Relaxed crystal structures

CaGeAs2 (I-42d), relaxed in r2SCAN+rVV10:
{"group": "I-42d", "cell": {"a": 6.902, "c": 8.434}, "sites": [["Ca", "4a", 0, 0, 0], ["Ge", "4b", 0, 0, 0.5], ["As", "8d", 0.3125, 0.25, 0.125]]}

GeSiAs2 (R3m), relaxed in r2SCAN+rVV10:
{"group": "R3m", "cell": {"a": 3.711, "c": 23.664}, "sites": [["Si", "3a", 0, 0, 0], ["Ge", "3a", 0, 0, 0.1013], ["As", "3a", 0, 0, 0.8162], ["As", "3a", 0, 0, 0.6218]]}

SnGeAs2 (R3m), relaxed in r2SCAN+rVV10:
{"group": "R3m", "cell": {"a": 3.911, "c": 23.932}, "sites": [["Ge", "3a", 0, 0, 0], ["Sn", "3a", 0, 0, 0.1108], ["As", "3a", 0, 0, 0.8307], ["As", "3a", 0, 0, 0.6216]]}

GeSiAs2 (Cm), relaxed in r2SCAN+rVV10:
{"group": "Cm", "cell": {"a": 16.193, "b": 3.72, "c": 9.618, "beta": 105.26}, "sites": [["As", "2a", 0.657, 0, 0.049], ["As", "2a", 0.3502, 0, 0.9594], ["As", "2a", 0.0444, 0, 0.3275], ["As", "2a", 0.9675, 0, 0.6761], ["As", "2a", 0.3458, 0, 0.3296], ["As", "2a", 0.6652, 0, 0.6762], ["Ge", "2a", 0.7453, 0, 0.299], ["Ge", "2a", 0.266, 0, 0.7078], ["Si", "2a", 0.6351, 0, 0.4216], ["Si", "2a", 0.3765, 0, 0.585], ["Si", "2a", 0.0742, 0, 0.0949], ["Ge", "2a", 0.9392, 0, 0.9179]]}

CdZnAs2 (Pca21), relaxed in r2SCAN+rVV10:
{"group": "Pca2_1", "cell": {"a": 7.523, "b": 5.88, "c": 7.717}, "sites": [["Zn", "4a", 0.1133, 0.199, 0.87], ["Cd", "4a", 0.8614, 0.3021, 0.1439], ["As", "4a", 0.0491, 0.889, 0.0978], ["As", "4a", 0.9075, 0.6205, 0.9001]]}

GeSiAs2 (P3m1), relaxed in r2SCAN+rVV10:
{"group": "P3m1", "cell": {"a": 3.728, "c": 7.801}, "sites": [["Si", "1a", 0, 0, 0], ["Ge", "1a", 0, 0, 0.3045], ["As", "1b", "1/3", "2/3", 0.4494], ["As", "1c", "2/3", "1/3", 0.8655]]}

SnSiAs2 (P3m1), relaxed in r2SCAN+rVV10:
{"group": "P3m1", "cell": {"a": 3.86, "c": 8.063}, "sites": [["As", "1a", 0, 0, 0], ["Si", "1b", "1/3", "2/3", 0.1254], ["As", "1b", "1/3", "2/3", 0.4138], ["Sn", "1c", "2/3", "1/3", 0.5905]]}

GaGeAs2 (P-3m1), relaxed in r2SCAN+rVV10:
{"group": "P-3m1", "cell": {"a": 3.884, "c": 14.369}, "sites": [["Ga", "2c", 0, 0, 0.0851], ["As", "2d", "1/3", "2/3", 0.1489], ["Ge", "2d", "1/3", "2/3", 0.3171], ["As", "2d", "1/3", "2/3", 0.608]]}

BaMgAs2 (Imm2), relaxed in r2SCAN:
{"group": "Imm2", "cell": {"a": 23.654, "b": 4.23, "c": 4.382}, "sites": [["Ba", "4c", 0.1091, 0, 0], ["Mg", "4c", 0.2508, 0, 0.4975], ["As", "4c", 0.3165, 0, -0.0026], ["As", "2a", 0, 0, 0.4783], ["As", "2b", 0, 0.5, 0.1253]]}

GeSiAs2 (P63mc), relaxed in r2SCAN+rVV10:
{"group": "P6_3mc", "cell": {"a": 3.707, "c": 15.885}, "sites": [["Si", "2b", "1/3", "2/3", 0.174], ["Ge", "2b", "1/3", "2/3", 0.3248], ["As", "2b", "1/3", "2/3", 0.607], ["As", "2b", "1/3", "2/3", 0.897]]}

GeSiAs2 (Pnma), relaxed in r2SCAN+rVV10:
{"group": "Pnma", "cell": {"a": 15.893, "b": 3.708, "c": 6.419}, "sites": [["Si", "4c", 0.1714, 0.25, 0.085], ["Ge", "4c", 0.3222, 0.25, 0.0818], ["As", "4c", 0.1046, 0.25, 0.4148], ["As", "4c", 0.3945, 0.25, 0.4189]]}
